Relaxed point defects in Ba2Y2O5 (C2/m)

Each is one defect in a periodic cell, named by the atoms that it adds and removes. Nearby atoms may have rearranged, and its site needn't be the most stable one. Unless it was free, the lattice is the bulk crystal's, which may come from another functional.

Fe in place of one Y atom (Ba16FeO40Y15, charge -2, atomic moments summing to 3.1 μB), relaxed in HSE06:
72
Lattice="3.9297 -8.5982 -5.8923 -3.9297 -8.5982 5.8923 -12.3456 0 0.0025" pbc="T T T"
Ba -3.937 -8.62 -5.753
O 1.132 -8.501 -4.387
O -4.694 -10.782 -4.295
O -4.709 -6.452 -4.284
O -7.842 -10.951 -3.697
O -7.923 -6.412 -3.692
O -1.922 -8.62 -3.612
Y -2.505 -10.783 -3.451
Y -2.49 -6.453 -3.457
Fe -8.944 -7.647 -2.776
Y -5.973 -10.757 -2.492
Y 0.157 -8.59 -2.483
Y 0.238 -12.914 -2.439
Y -5.883 -6.475 -2.417
Y 0.213 -4.299 -2.417
O -0.421 -10.758 -2.278
O -6.601 -4.303 -2.26
O -6.553 -12.976 -2.211
O -0.483 -6.452 -2.245
O -6.174 -8.607 -2.097
O -9.86 -12.937 -1.61
O -3.656 -10.833 -1.602
O -9.984 -8.636 -1.615
O -3.678 -6.403 -1.615
O -9.876 -4.203 -1.613
Ba -10.655 -10.752 -0.162
Ba -4.455 -8.647 -0.155
Ba -10.683 -15.109 -0.144
Ba -4.481 -12.931 -0.141
Ba -10.663 -6.454 -0.136
Ba -4.422 -4.245 -0.13
Ba -10.687 -2.139 -0.139
O -6.189 -15.077 -0.008
O -0.002 -12.905 -0.026
O -6.172 -10.8 0.019
O -0.003 -8.609 0.003
O 0.006 -4.364 -0.024
O -6.198 -2.182 -0.032
Ba -1.67 -15.148 0.145
Ba -7.851 -12.918 0.122
Ba -1.667 -10.781 0.118
Ba -7.799 -8.626 0.055
O -6.111 -6.424 0.051
Ba -1.691 -6.443 0.135
Ba -7.844 -4.34 0.103
Ba -1.566 -1.9 0.435
O -2.471 -12.903 1.635
O -8.663 -10.764 1.607
O -2.406 -8.628 1.596
O -8.646 -6.489 1.593
O -2.455 -4.28 1.638
O -5.766 -12.919 2.247
O -11.92 -10.773 2.233
O -5.773 -8.62 2.226
O -5.748 -4.296 2.244
O -11.896 -6.488 2.254
Y -12.602 -12.896 2.444
Y -12.571 -8.618 2.425
Y -6.385 -6.454 2.404
Y -12.546 -4.344 2.43
Y -6.399 -10.771 2.472
Y -9.878 -10.778 3.434
Y -3.727 -8.618 3.387
Y -9.853 -6.478 3.438
O -4.338 -6.438 3.53
O -4.354 -10.778 3.585
O -10.531 -8.633 3.617
O -7.623 -6.47 4.247
O -7.627 -10.752 4.282
O -13.754 -8.605 4.274
O -4.015 -8.561 5.55
Ba -8.501 -8.625 5.689

Fe in place of one Y atom (Ba16FeO40Y15, charge -3, atomic moments summing to 2.6 μB), loosely relaxed in HSE06:
72
Lattice="3.9297 -8.5982 -5.8923 -3.9297 -8.5982 5.8923 -12.3456 0 0.0025" pbc="T T T"
Ba -3.95 -8.616 -5.744
O 1.091 -8.628 -4.44
O -4.694 -10.781 -4.291
O -4.726 -6.446 -4.283
O -7.83 -10.972 -3.689
O -7.915 -6.401 -3.719
O -1.937 -8.618 -3.616
Y -2.497 -10.781 -3.463
Y -2.502 -6.453 -3.456
Fe -8.973 -7.542 -2.723
Y -5.962 -10.761 -2.484
Y 0.192 -8.574 -2.508
Y 0.236 -12.909 -2.431
Y -5.917 -6.479 -2.409
Y 0.216 -4.301 -2.425
O -0.417 -10.751 -2.278
O -0.516 -6.45 -2.265
O -6.589 -4.296 -2.251
O -6.545 -12.983 -2.201
O -6.139 -8.618 -2.099
O -9.855 -12.926 -1.608
O -3.655 -10.849 -1.611
O -9.974 -8.629 -1.619
O -3.684 -6.397 -1.612
O -9.887 -4.126 -1.612
Ba -10.652 -10.731 -0.174
Ba -4.446 -8.638 -0.155
Ba -10.627 -6.441 -0.186
Ba -10.696 -15.097 -0.142
Ba -4.478 -12.936 -0.141
Ba -4.427 -4.261 -0.125
Ba -10.685 -2.128 -0.124
O -6.201 -15.076 0.001
O -0.008 -12.899 -0.036
O -6.162 -10.802 0.028
O 0.001 -8.61 -0.002
O -0.006 -4.352 -0.047
O -6.197 -2.187 -0.025
Ba -7.854 -12.916 0.125
Ba -1.658 -10.779 0.108
Ba -7.798 -8.58 0.052
Ba -1.658 -6.454 0.123
O -6.058 -6.43 0.091
Ba -7.846 -4.376 0.111
Ba -1.679 -15.196 0.234
Ba -1.567 -1.951 0.374
O -2.487 -12.858 1.615
O -8.673 -10.768 1.596
O -2.401 -8.634 1.602
O -8.618 -6.493 1.629
O -2.449 -4.294 1.643
O -5.777 -12.915 2.238
O -11.919 -10.774 2.224
O -5.763 -8.617 2.239
O -11.902 -6.485 2.252
O -5.74 -4.298 2.261
Y -6.404 -10.767 2.448
Y -12.57 -8.619 2.42
Y -6.37 -6.457 2.437
Y -12.552 -4.346 2.433
Y -12.622 -12.906 2.464
Y -9.881 -10.788 3.426
Y -3.725 -8.619 3.393
Y -9.857 -6.482 3.428
O -4.322 -6.439 3.548
O -4.365 -10.778 3.58
O -10.542 -8.636 3.615
O -7.632 -10.764 4.264
O -13.752 -8.6 4.274
O -7.62 -6.47 4.274
O -4.018 -8.574 5.552
Ba -8.526 -8.633 5.666
